Relaxed structures from a DFT study of the Si vacancy on Ni/Si-terminated δ-Ni2Si(001)

They can include metastable forms and reference structures, such as a clean host or a free molecule. Learned potentials proposed many of the starting structures, and made any amorphous part.

A slab (Ni80Si47), relaxed in r2SCAN with the first 56 atoms held:
127
Lattice="7.3951 -9.8632 0 7.3951 9.8632 0 0 0 24" pbc="T T F"
Si 6.471 -5.966 6.5
Si 10.168 -5.966 6.5
Si 2.773 -1.035 6.5
Si 6.471 -1.035 6.5
Si 10.168 -1.035 6.5
Si 13.866 -1.035 6.5
Si 6.471 3.897 6.5
Si 10.168 3.897 6.5
Ni 6.471 -8.239 6.881
Ni 2.773 -3.308 6.881
Ni 6.471 -3.308 6.881
Ni 10.168 -3.308 6.881
Ni 2.773 1.624 6.881
Ni 6.471 1.624 6.881
Ni 10.168 1.624 6.881
Ni 6.471 6.555 6.881
Ni 8.319 -6.555 7.722
Ni 4.622 -1.624 7.722
Ni 8.319 -1.624 7.722
Ni 12.017 -1.624 7.722
Ni 4.622 3.308 7.722
Ni 8.319 3.308 7.722
Ni 12.017 3.308 7.722
Ni 8.319 8.239 7.722
Si 4.622 -3.897 8.103
Si 8.32 -3.897 8.103
Si 0.924 1.035 8.103
Si 4.622 1.035 8.103
Si 8.32 1.035 8.103
Si 12.017 1.035 8.103
Si 4.622 5.966 8.103
Si 8.32 5.966 8.103
Ni 6.471 -5.141 8.745
Ni 10.168 -5.141 8.745
Ni 2.773 -0.209 8.745
Ni 6.471 -0.209 8.745
Ni 10.168 -0.209 8.745
Ni 13.866 -0.209 8.745
Ni 6.471 4.722 8.745
Ni 10.168 4.722 8.745
Ni 6.471 -7.607 9.362
Ni 2.773 -2.675 9.362
Ni 6.471 -2.675 9.362
Ni 10.168 -2.675 9.362
Ni 2.773 2.256 9.362
Ni 6.471 2.256 9.362
Ni 10.168 2.256 9.362
Ni 6.471 7.188 9.362
Si 8.32 -6.363 10.004
Si 4.622 -1.431 10.004
Si 8.32 -1.431 10.004
Si 12.017 -1.431 10.004
Si 4.622 3.501 10.004
Si 8.32 3.501 10.004
Si 12.017 3.501 10.004
Si 8.319 8.432 10.004
Ni 4.626 -4.069 10.371
Ni 8.32 -4.083 10.372
Ni 0.939 0.845 10.379
Ni 12.008 0.846 10.371
Ni 4.61 0.859 10.424
Ni 8.311 0.854 10.383
Ni 4.625 5.783 10.367
Ni 8.322 5.8 10.371
Ni 6.447 -5.747 11.221
Ni 13.881 -0.858 11.226
Ni 6.484 4.112 11.183
Ni 10.164 -5.828 11.317
Ni 10.162 -0.859 11.296
Ni 2.774 -0.777 11.27
Ni 6.453 -0.837 11.251
Ni 10.185 4.085 11.251
Si 6.463 -8.468 11.605
Si 2.788 -3.496 11.612
Si 6.478 -3.492 11.633
Si 10.172 -3.546 11.612
Si 10.166 1.422 11.618
Si 6.454 1.426 11.668
Si 2.763 1.54 11.706
Si 6.467 6.365 11.65
Ni 8.223 -7.181 12.158
Ni 4.618 -2.224 12.229
Ni 8.29 -2.232 12.242
Ni 12.056 -2.22 12.23
Ni 8.325 2.693 12.223
Ni 12.03 2.673 12.237
Ni 8.332 7.622 12.238
Ni 4.681 2.739 12.266
Ni 4.685 -4.725 12.806
Ni 8.308 -4.726 12.804
Ni 12.056 0.242 12.807
Ni 8.221 0.264 12.823
Ni 4.633 5.2 12.789
Ni 8.346 5.173 12.794
Ni 0.982 0.227 12.853
Ni 4.447 0.322 13.018
Si 6.54 3.943 13.412
Si 13.917 -1.007 13.539
Si 6.615 -6.005 13.559
Si 2.781 -1.11 13.577
Si 6.335 -0.905 13.596
Si 10.196 4.004 13.599
Si 10.142 -0.683 13.691
Ni 10.174 -2.914 13.781
Ni 6.496 -8.268 13.923
Ni 2.78 -3.39 13.928
Ni 6.511 -3.272 13.939
Ni 10.158 1.73 13.92
Ni 6.308 1.713 13.996
Ni 6.45 6.568 13.983
Ni 10.153 -5.371 14.334
Si 3.646 2.195 14.279
Ni 8.813 -7.42 14.41
Ni 12.106 3.317 14.65
Ni 4.599 -1.885 14.663
Ni 8.24 -1.465 14.663
Ni 12.046 -1.492 14.673
Ni 8.285 3.35 14.679
Ni 8.343 8.103 14.703
Si 8.481 -3.83 14.87
Si 11.834 -3.832 14.944
Ni 5.038 3.825 14.938
Si 4.671 -4.175 15.025
Si 12.011 0.916 15.024
Si 8.242 0.988 14.997
Si 8.317 5.724 15.038
Si 0.775 0.469 15.151

A slab (Ni80Si47), relaxed in r2SCAN with the first 56 atoms held:
127
Lattice="7.3951 -9.8632 0 7.3951 9.8632 0 0 0 24" pbc="T T F"
Si 6.471 -5.966 6.5
Si 10.168 -5.966 6.5
Si 2.773 -1.035 6.5
Si 6.471 -1.035 6.5
Si 10.168 -1.035 6.5
Si 13.866 -1.035 6.5
Si 6.471 3.897 6.5
Si 10.168 3.897 6.5
Ni 6.471 -8.239 6.881
Ni 2.773 -3.308 6.881
Ni 6.471 -3.308 6.881
Ni 10.168 -3.308 6.881
Ni 2.773 1.624 6.881
Ni 6.471 1.624 6.881
Ni 10.168 1.624 6.881
Ni 6.471 6.555 6.881
Ni 8.319 -6.555 7.722
Ni 4.622 -1.624 7.722
Ni 8.319 -1.624 7.722
Ni 12.017 -1.624 7.722
Ni 4.622 3.308 7.722
Ni 8.319 3.308 7.722
Ni 12.017 3.308 7.722
Ni 8.319 8.239 7.722
Si 4.622 -3.897 8.103
Si 8.32 -3.897 8.103
Si 0.924 1.035 8.103
Si 4.622 1.035 8.103
Si 8.32 1.035 8.103
Si 12.017 1.035 8.103
Si 4.622 5.966 8.103
Si 8.32 5.966 8.103
Ni 6.471 -5.141 8.745
Ni 10.168 -5.141 8.745
Ni 2.773 -0.209 8.745
Ni 6.471 -0.209 8.745
Ni 10.168 -0.209 8.745
Ni 13.866 -0.209 8.745
Ni 6.471 4.722 8.745
Ni 10.168 4.722 8.745
Ni 6.471 -7.607 9.362
Ni 2.773 -2.675 9.362
Ni 6.471 -2.675 9.362
Ni 10.168 -2.675 9.362
Ni 2.773 2.256 9.362
Ni 6.471 2.256 9.362
Ni 10.168 2.256 9.362
Ni 6.471 7.188 9.362
Si 8.32 -6.363 10.004
Si 4.622 -1.431 10.004
Si 8.32 -1.431 10.004
Si 12.017 -1.431 10.004
Si 4.622 3.501 10.004
Si 8.32 3.501 10.004
Si 12.017 3.501 10.004
Si 8.319 8.432 10.004
Ni 4.622 -4.075 10.375
Ni 8.327 -4.07 10.375
Ni 0.925 0.848 10.359
Ni 4.617 0.855 10.377
Ni 8.321 0.856 10.379
Ni 12.018 0.854 10.361
Ni 4.631 5.802 10.371
Ni 8.31 5.794 10.378
Ni 10.18 -5.753 11.226
Ni 2.777 -0.857 11.237
Ni 10.166 -0.85 11.223
Ni 10.165 4.087 11.233
Ni 6.475 -5.772 11.269
Ni 13.842 -0.895 11.326
Ni 6.474 -0.844 11.257
Ni 6.47 4.116 11.252
Si 6.472 -8.474 11.61
Si 2.769 -3.487 11.617
Si 6.477 -3.49 11.607
Si 10.193 -3.463 11.624
Si 2.764 1.411 11.646
Si 6.472 1.434 11.614
Si 10.17 1.453 11.625
Si 6.459 6.434 11.641
Ni 8.357 -7.162 12.222
Ni 4.627 -2.236 12.248
Ni 8.326 -2.239 12.245
Ni 4.612 2.679 12.229
Ni 8.313 2.686 12.246
Ni 12.023 2.706 12.25
Ni 8.341 7.619 12.267
Ni 11.985 -2.196 12.367
Ni 0.915 0.213 12.749
Ni 4.605 -4.67 12.81
Ni 8.362 -4.685 12.795
Ni 4.611 0.235 12.825
Ni 8.372 0.231 12.829
Ni 11.923 0.262 12.753
Ni 4.625 5.158 12.78
Ni 8.327 5.153 12.804
Si 10.191 -5.929 13.537
Si 6.496 -5.697 13.641
Si 2.752 -0.956 13.563
Si 10.259 -1.028 13.556
Si 6.498 -0.891 13.604
Si 6.464 4 13.577
Si 10.161 3.986 13.553
Ni 6.553 -7.949 13.821
Ni 2.771 -3.255 13.924
Ni 10.225 -3.286 13.94
Ni 6.499 -3.187 13.902
Ni 6.48 1.687 13.909
Ni 6.446 6.743 13.898
Ni 2.71 1.632 13.973
Ni 10.173 1.716 13.96
Ni 13.699 -0.558 14.113
Ni 8.359 -6.448 14.685
Ni 4.62 -1.574 14.672
Ni 8.391 -1.578 14.665
Ni 4.624 3.274 14.663
Ni 8.309 3.361 14.679
Ni 12.027 3.446 14.675
Ni 8.344 8.208 14.679
Si 12.168 1.1 14.831
Si 0.757 0.744 14.927
Si 4.654 -3.982 15.012
Si 8.345 -4.008 15.002
Si 4.625 0.884 15.017
Si 8.317 0.904 15.016
Si 4.72 5.695 14.974
Si 8.231 5.845 14.984

A slab (Ni80Si47), relaxed in r2SCAN with the first 56 atoms held:
127
Lattice="7.3951 -9.8632 0 7.3951 9.8632 0 0 0 24" pbc="T T F"
Si 6.471 -5.966 6.5
Si 10.168 -5.966 6.5
Si 2.773 -1.035 6.5
Si 6.471 -1.035 6.5
Si 10.168 -1.035 6.5
Si 13.866 -1.035 6.5
Si 6.471 3.897 6.5
Si 10.168 3.897 6.5
Ni 6.471 -8.239 6.881
Ni 2.773 -3.308 6.881
Ni 6.471 -3.308 6.881
Ni 10.168 -3.308 6.881
Ni 2.773 1.624 6.881
Ni 6.471 1.624 6.881
Ni 10.168 1.624 6.881
Ni 6.471 6.555 6.881
Ni 8.319 -6.555 7.722
Ni 4.622 -1.624 7.722
Ni 8.319 -1.624 7.722
Ni 12.017 -1.624 7.722
Ni 4.622 3.308 7.722
Ni 8.319 3.308 7.722
Ni 12.017 3.308 7.722
Ni 8.319 8.239 7.722
Si 4.622 -3.897 8.103
Si 8.32 -3.897 8.103
Si 0.924 1.035 8.103
Si 4.622 1.035 8.103
Si 8.32 1.035 8.103
Si 12.017 1.035 8.103
Si 4.622 5.966 8.103
Si 8.32 5.966 8.103
Ni 6.471 -5.141 8.745
Ni 10.168 -5.141 8.745
Ni 2.773 -0.209 8.745
Ni 6.471 -0.209 8.745
Ni 10.168 -0.209 8.745
Ni 13.866 -0.209 8.745
Ni 6.471 4.722 8.745
Ni 10.168 4.722 8.745
Ni 6.471 -7.607 9.362
Ni 2.773 -2.675 9.362
Ni 6.471 -2.675 9.362
Ni 10.168 -2.675 9.362
Ni 2.773 2.256 9.362
Ni 6.471 2.256 9.362
Ni 10.168 2.256 9.362
Ni 6.471 7.188 9.362
Si 8.32 -6.363 10.004
Si 4.622 -1.431 10.004
Si 8.32 -1.431 10.004
Si 12.017 -1.431 10.004
Si 4.622 3.501 10.004
Si 8.32 3.501 10.004
Si 12.017 3.501 10.004
Si 8.319 8.432 10.004
Ni 4.624 -4.076 10.379
Ni 8.321 -4.078 10.361
Ni 0.934 0.87 10.371
Ni 4.613 0.862 10.378
Ni 8.319 0.856 10.375
Ni 12.025 0.861 10.375
Ni 4.623 5.779 10.359
Ni 8.314 5.786 10.377
Ni 6.468 -5.782 11.223
Ni 6.468 -0.845 11.233
Ni 13.878 -0.822 11.226
Ni 6.475 4.074 11.237
Ni 10.145 -5.827 11.326
Ni 2.773 -0.816 11.252
Ni 10.172 -0.841 11.268
Ni 10.172 4.088 11.257
Si 6.496 -8.394 11.624
Si 2.774 -3.497 11.614
Si 6.472 -3.479 11.625
Si 10.17 -3.542 11.61
Si 6.467 1.444 11.617
Si 10.175 1.442 11.607
Si 2.762 1.502 11.641
Si 6.461 6.343 11.646
Ni 4.615 -2.246 12.246
Ni 8.326 -2.226 12.25
Ni 12.054 -2.23 12.222
Ni 8.325 2.695 12.248
Ni 12.024 2.693 12.245
Ni 8.31 7.611 12.229
Ni 4.644 2.687 12.266
Ni 8.288 -7.128 12.367
Ni 4.613 5.145 12.749
Ni 4.675 -4.701 12.829
Ni 8.226 -4.67 12.753
Ni 0.927 0.226 12.78
Ni 4.63 0.221 12.804
Ni 12.059 0.247 12.795
Ni 8.303 0.262 12.809
Ni 8.308 5.166 12.825
Si 13.889 -0.998 13.537
Si 6.562 -5.96 13.557
Si 2.767 -0.93 13.578
Si 6.464 -0.946 13.554
Si 10.194 -0.766 13.64
Si 6.45 3.975 13.563
Si 10.195 4.041 13.604
Ni 10.251 -3.018 13.821
Ni 6.527 -8.219 13.94
Ni 2.782 -3.245 13.909
Ni 6.468 1.676 13.924
Ni 10.196 1.745 13.902
Ni 2.75 1.811 13.897
Ni 6.476 -3.216 13.959
Ni 6.407 6.564 13.973
Ni 10.001 -5.491 14.113
Ni 4.612 -1.572 14.679
Ni 8.33 -1.487 14.675
Ni 12.056 -1.516 14.685
Ni 4.646 3.275 14.68
Ni 8.317 3.357 14.671
Ni 12.088 3.353 14.664
Ni 8.322 8.206 14.662
Si 8.47 -3.833 14.831
Si 4.455 5.674 14.927
Si 4.62 -4.027 15.016
Si 1.024 0.765 14.973
Si 4.534 0.912 14.985
Si 8.351 0.949 15.011
Si 12.043 0.924 15.002
Si 8.322 5.816 15.017

A slab (Ni80Si47), relaxed in r2SCAN with the first 56 atoms held:
127
Lattice="7.3951 -9.8632 0 7.3951 9.8632 0 0 0 24" pbc="T T F"
Si 6.471 -5.966 6.5
Si 10.168 -5.966 6.5
Si 2.773 -1.035 6.5
Si 6.471 -1.035 6.5
Si 10.168 -1.035 6.5
Si 13.866 -1.035 6.5
Si 6.471 3.897 6.5
Si 10.168 3.897 6.5
Ni 6.471 -8.239 6.881
Ni 2.773 -3.308 6.881
Ni 6.471 -3.308 6.881
Ni 10.168 -3.308 6.881
Ni 2.773 1.624 6.881
Ni 6.471 1.624 6.881
Ni 10.168 1.624 6.881
Ni 6.471 6.555 6.881
Ni 8.319 -6.555 7.722
Ni 4.622 -1.624 7.722
Ni 8.319 -1.624 7.722
Ni 12.017 -1.624 7.722
Ni 4.622 3.308 7.722
Ni 8.319 3.308 7.722
Ni 12.017 3.308 7.722
Ni 8.319 8.239 7.722
Si 4.622 -3.897 8.103
Si 8.32 -3.897 8.103
Si 0.924 1.035 8.103
Si 4.622 1.035 8.103
Si 8.32 1.035 8.103
Si 12.017 1.035 8.103
Si 4.622 5.966 8.103
Si 8.32 5.966 8.103
Ni 6.471 -5.141 8.745
Ni 10.168 -5.141 8.745
Ni 2.773 -0.209 8.745
Ni 6.471 -0.209 8.745
Ni 10.168 -0.209 8.745
Ni 13.866 -0.209 8.745
Ni 6.471 4.722 8.745
Ni 10.168 4.722 8.745
Ni 6.471 -7.607 9.362
Ni 2.773 -2.675 9.362
Ni 6.471 -2.675 9.362
Ni 10.168 -2.675 9.362
Ni 2.773 2.256 9.362
Ni 6.471 2.256 9.362
Ni 10.168 2.256 9.362
Ni 6.471 7.188 9.362
Si 8.32 -6.363 10.004
Si 4.622 -1.431 10.004
Si 8.32 -1.431 10.004
Si 12.017 -1.431 10.004
Si 4.622 3.501 10.004
Si 8.32 3.501 10.004
Si 12.017 3.501 10.004
Si 8.319 8.432 10.004
Ni 0.924 0.866 10.337
Ni 4.614 -4.074 10.38
Ni 8.32 -4.069 10.37
Ni 4.616 0.848 10.382
Ni 12.023 0.848 10.382
Ni 8.32 0.853 10.377
Ni 4.63 5.789 10.38
Ni 8.32 5.795 10.368
Ni 6.466 -5.761 11.232
Ni 10.173 -5.761 11.232
Ni 2.764 -0.873 11.282
Ni 13.875 -0.873 11.282
Ni 6.462 -0.848 11.255
Ni 10.177 -0.848 11.255
Ni 6.467 4.092 11.251
Ni 10.172 4.092 11.251
Si 6.482 -8.418 11.608
Si 2.754 -3.474 11.626
Si 6.468 -3.479 11.617
Si 10.171 -3.479 11.617
Si 2.762 1.445 11.608
Si 6.462 1.429 11.626
Si 10.177 1.429 11.626
Si 6.489 6.39 11.626
Ni 8.32 -2.225 12.248
Ni 4.613 2.672 12.246
Ni 8.32 2.678 12.228
Ni 12.027 2.672 12.246
Ni 8.319 -7.111 12.252
Ni 4.623 -2.259 12.256
Ni 12.016 -2.259 12.256
Ni 8.32 7.673 12.356
Ni 0.924 0.306 12.653
Ni 4.628 -4.708 12.821
Ni 8.32 -4.646 12.8
Ni 4.55 0.209 12.822
Ni 8.32 0.234 12.821
Ni 12.089 0.209 12.822
Ni 4.616 5.155 12.82
Ni 8.319 5.153 12.783
Si 6.478 -5.877 13.547
Si 10.161 -5.876 13.547
Si 6.431 -0.907 13.593
Si 10.209 -0.908 13.593
Si 6.469 3.966 13.58
Si 10.17 3.967 13.581
Si 2.575 -0.883 13.74
Si 14.064 -0.883 13.74
Ni 6.584 -8.144 13.907
Ni 2.701 -3.222 13.914
Ni 6.445 -3.193 13.919
Ni 10.194 -3.193 13.919
Ni 2.66 1.72 13.906
Ni 6.439 1.659 13.928
Ni 10.2 1.659 13.928
Ni 6.543 6.641 13.914
Ni 8.319 -6.324 14.699
Ni 4.53 -1.568 14.654
Ni 8.32 -1.566 14.667
Ni 12.11 -1.568 14.654
Ni 8.319 3.238 14.655
Ni 4.593 3.35 14.669
Ni 12.046 3.35 14.669
Ni 0.925 0.258 14.938
Si 4.556 -3.979 14.984
Si 8.32 -3.958 14.99
Si 8.32 0.856 15.02
Si 4.502 0.96 14.974
Si 12.136 0.96 14.974
Si 8.32 5.599 15.004
Si 4.688 5.884 14.984

A slab (Ni80Si47), relaxed in r2SCAN with the first 56 atoms held:
127
Lattice="7.3951 -9.8632 0 7.3951 9.8632 0 0 0 24" pbc="T T F"
Si 6.471 -5.966 6.5
Si 10.168 -5.966 6.5
Si 2.773 -1.035 6.5
Si 6.471 -1.035 6.5
Si 10.168 -1.035 6.5
Si 13.866 -1.035 6.5
Si 6.471 3.897 6.5
Si 10.168 3.897 6.5
Ni 6.471 -8.239 6.881
Ni 2.773 -3.308 6.881
Ni 6.471 -3.308 6.881
Ni 10.168 -3.308 6.881
Ni 2.773 1.624 6.881
Ni 6.471 1.624 6.881
Ni 10.168 1.624 6.881
Ni 6.471 6.555 6.881
Ni 8.319 -6.555 7.722
Ni 4.622 -1.624 7.722
Ni 8.319 -1.624 7.722
Ni 12.017 -1.624 7.722
Ni 4.622 3.308 7.722
Ni 8.319 3.308 7.722
Ni 12.017 3.308 7.722
Ni 8.319 8.239 7.722
Si 4.622 -3.897 8.103
Si 8.32 -3.897 8.103
Si 0.924 1.035 8.103
Si 4.622 1.035 8.103
Si 8.32 1.035 8.103
Si 12.017 1.035 8.103
Si 4.622 5.966 8.103
Si 8.32 5.966 8.103
Ni 6.471 -5.141 8.745
Ni 10.168 -5.141 8.745
Ni 2.773 -0.209 8.745
Ni 6.471 -0.209 8.745
Ni 10.168 -0.209 8.745
Ni 13.866 -0.209 8.745
Ni 6.471 4.722 8.745
Ni 10.168 4.722 8.745
Ni 6.471 -7.607 9.362
Ni 2.773 -2.675 9.362
Ni 6.471 -2.675 9.362
Ni 10.168 -2.675 9.362
Ni 2.773 2.256 9.362
Ni 6.471 2.256 9.362
Ni 10.168 2.256 9.362
Ni 6.471 7.188 9.362
Si 8.32 -6.363 10.004
Si 4.622 -1.431 10.004
Si 8.32 -1.431 10.004
Si 12.017 -1.431 10.004
Si 4.622 3.501 10.004
Si 8.32 3.501 10.004
Si 12.017 3.501 10.004
Si 8.319 8.432 10.004
Ni 4.631 -4.077 10.368
Ni 8.334 -4.084 10.387
Ni 0.937 0.864 10.367
Ni 4.605 0.881 10.431
Ni 8.311 0.865 10.386
Ni 12.014 0.856 10.371
Ni 4.61 5.778 10.37
Ni 8.318 5.785 10.372
Ni 6.46 -5.735 11.212
Ni 13.88 -0.854 11.249
Ni 2.786 -0.761 11.217
Ni 6.469 -0.814 11.237
Ni 10.162 -0.825 11.246
Ni 10.176 4.063 11.239
Ni 10.165 -5.83 11.307
Ni 6.45 4.068 11.258
Si 6.482 -8.451 11.604
Si 2.783 -3.533 11.619
Si 6.506 -3.493 11.632
Si 10.17 -3.544 11.646
Si 6.441 1.471 11.647
Si 10.17 1.45 11.623
Si 6.453 6.36 11.607
Si 2.751 1.551 11.683
Ni 8.202 -7.106 12.23
Ni 4.627 -2.254 12.185
Ni 12.021 -2.203 12.23
Ni 12.049 2.686 12.238
Ni 8.347 7.616 12.207
Ni 8.32 -2.206 12.267
Ni 8.326 2.702 12.257
Ni 4.609 2.707 12.4
Ni 4.671 -4.718 12.797
Ni 0.993 0.234 12.781
Ni 8.274 0.281 12.829
Ni 12.056 0.263 12.8
Ni 4.606 5.24 12.797
Ni 8.316 5.167 12.8
Ni 8.363 -4.665 12.879
Ni 4.613 0.202 12.967
Si 2.804 -1.264 13.399
Si 6.421 -1.015 13.549
Si 6.59 -5.896 13.555
Si 13.942 -0.876 13.598
Si 10.175 -0.793 13.585
Si 10.216 3.972 13.559
Si 6.483 4.064 13.585
Ni 6.565 -8.175 13.919
Ni 6.495 -3.288 13.935
Ni 10.207 -3.034 13.873
Ni 10.209 1.708 13.931
Ni 6.475 1.803 13.94
Ni 2.442 2.079 13.886
Ni 6.491 6.706 13.887
Ni 2.769 -3.462 13.965
Ni 4.592 -1.891 14.656
Ni 12.061 -1.475 14.664
Ni 8.296 -1.403 14.698
Ni 12.115 3.317 14.654
Ni 8.35 3.382 14.681
Ni 4.596 3.778 14.678
Ni 8.391 8.159 14.686
Si 4.421 1.57 14.791
Si 8.412 -3.686 14.932
Si 4.685 -4.193 15.046
Si 0.869 0.701 15.025
Si 12.107 0.925 15.017
Si 8.318 1.004 15.021
Si 8.245 5.772 15.038
Si 4.602 6.056 14.967
Ni 2.952 -0.005 15.177

A slab (Ni80Si47), relaxed in r2SCAN with the first 56 atoms held:
127
Lattice="7.3951 -9.8632 0 7.3951 9.8632 0 0 0 24" pbc="T T F"
Si 6.471 -5.966 6.5
Si 10.168 -5.966 6.5
Si 2.773 -1.035 6.5
Si 6.471 -1.035 6.5
Si 10.168 -1.035 6.5
Si 13.866 -1.035 6.5
Si 6.471 3.897 6.5
Si 10.168 3.897 6.5
Ni 6.471 -8.239 6.881
Ni 2.773 -3.308 6.881
Ni 6.471 -3.308 6.881
Ni 10.168 -3.308 6.881
Ni 2.773 1.624 6.881
Ni 6.471 1.624 6.881
Ni 10.168 1.624 6.881
Ni 6.471 6.555 6.881
Ni 8.319 -6.555 7.722
Ni 4.622 -1.624 7.722
Ni 8.319 -1.624 7.722
Ni 12.017 -1.624 7.722
Ni 4.622 3.308 7.722
Ni 8.319 3.308 7.722
Ni 12.017 3.308 7.722
Ni 8.319 8.239 7.722
Si 4.622 -3.897 8.103
Si 8.32 -3.897 8.103
Si 0.924 1.035 8.103
Si 4.622 1.035 8.103
Si 8.32 1.035 8.103
Si 12.017 1.035 8.103
Si 4.622 5.966 8.103
Si 8.32 5.966 8.103
Ni 6.471 -5.141 8.745
Ni 10.168 -5.141 8.745
Ni 2.773 -0.209 8.745
Ni 6.471 -0.209 8.745
Ni 10.168 -0.209 8.745
Ni 13.866 -0.209 8.745
Ni 6.471 4.722 8.745
Ni 10.168 4.722 8.745
Ni 6.471 -7.607 9.362
Ni 2.773 -2.675 9.362
Ni 6.471 -2.675 9.362
Ni 10.168 -2.675 9.362
Ni 2.773 2.256 9.362
Ni 6.471 2.256 9.362
Ni 10.168 2.256 9.362
Ni 6.471 7.188 9.362
Si 8.32 -6.363 10.004
Si 4.622 -1.431 10.004
Si 8.32 -1.431 10.004
Si 12.017 -1.431 10.004
Si 4.622 3.501 10.004
Si 8.32 3.501 10.004
Si 12.017 3.501 10.004
Si 8.319 8.432 10.004
Ni 4.63 -4.064 10.368
Ni 8.325 -4.081 10.398
Ni 0.927 0.84 10.388
Ni 4.62 0.845 10.398
Ni 8.323 0.857 10.377
Ni 12.022 0.858 10.376
Ni 4.612 5.787 10.4
Ni 8.314 5.808 10.368
Ni 6.464 -5.753 11.235
Ni 6.471 4.146 11.164
Ni 10.164 4.115 11.225
Ni 10.182 -5.821 11.296
Ni 6.471 -0.856 11.252
Ni 2.774 -0.838 11.277
Ni 10.165 -0.84 11.254
Ni 13.867 -0.831 11.255
Si 6.475 -8.429 11.639
Si 2.763 -3.453 11.613
Si 6.489 -3.491 11.648
Si 6.469 1.399 11.639
Si 10.179 1.434 11.619
Si 2.779 1.463 11.626
Si 6.445 6.403 11.632
Si 10.177 -3.556 11.658
Ni 8.293 -7.183 12.194
Ni 4.636 -2.236 12.234
Ni 4.689 2.678 12.244
Ni 8.327 2.701 12.202
Ni 12.01 2.723 12.233
Ni 8.307 7.65 12.249
Ni 8.317 -2.229 12.266
Ni 12.01 -2.202 12.265
Ni 4.547 -4.667 12.78
Ni 8.255 0.267 12.819
Ni 12.073 0.313 12.824
Ni 8.303 5.19 12.786
Ni 8.368 -4.726 12.885
Ni 4.555 0.231 12.911
Ni 0.986 0.264 12.905
Ni 4.632 5.147 12.915
Si 6.537 3.835 13.331
Si 6.397 -5.729 13.543
Si 6.372 -0.941 13.603
Si 13.961 -0.844 13.617
Si 10.157 -0.748 13.595
Si 10.117 4.001 13.565
Si 2.763 -0.947 13.668
Ni 2.774 1.915 13.836
Ni 6.562 -7.978 13.926
Ni 2.705 -3.358 13.942
Ni 10.17 -2.975 13.864
Ni 10.16 1.727 13.919
Ni 6.424 6.721 13.905
Ni 6.525 -3.296 13.967
Ni 6.4 1.648 13.968
Si 8.45 -6.687 14.424
Ni 4.58 -1.87 14.642
Si 4.574 2.973 14.563
Ni 10.25 -5.387 14.698
Ni 8.272 -1.46 14.688
Ni 12.048 -1.363 14.682
Ni 8.254 3.314 14.692
Ni 11.987 3.389 14.671
Ni 8.34 8.044 14.671
Si 4.615 -4.126 15.025
Si 8.474 -3.816 15.014
Si 11.904 -3.633 15.036
Si 8.316 0.935 15.028
Si 12.085 1.034 15
Si 8.152 5.727 15.043
Ni 6.01 4.616 15.31
